Relaxed point defects in MgPd2Sc4Ni2 (I4/mmm)

Each is one defect in a periodic cell, named by the atoms that it adds and removes. Nearby atoms may have rearranged, and its site needn't be the most stable one. Unless it was free, the lattice is the bulk crystal's, which may come from another functional.

One interstitial H atom (HMg2Ni4Pd4Sc8, net moment 0.9 μB), relaxed in r2SCAN with the lattice free:
19
Lattice="-3.2052 3.2052 0 -4.8077 4.8077 -15.1831 -16.0263 9.615 -30.3662" pbc="T T T"
Ni -22.438 16.061 -40.809
Ni -17.578 11.201 -35.126
Mg -16.023 12.808 -30.376
Pd -14.426 11.199 -28.785
Sc -12.813 9.6 -27.144
Ni -14.422 11.153 -25.626
Sc -12.783 9.599 -24.071
H -11.218 9.601 -22.785
Sc -11.219 8.035 -21.498
Ni -9.666 6.397 -19.943
Sc -11.218 8.006 -18.426
Pd -9.619 6.393 -16.785
Mg -8.015 7.996 -15.193
Pd -6.407 6.399 -13.601
Sc -4.815 4.793 -11.961
Sc -4.845 4.794 -8.888
Sc -3.204 3.153 -6.315
Sc -3.205 3.183 -3.242
Pd -1.599 1.591 -1.602
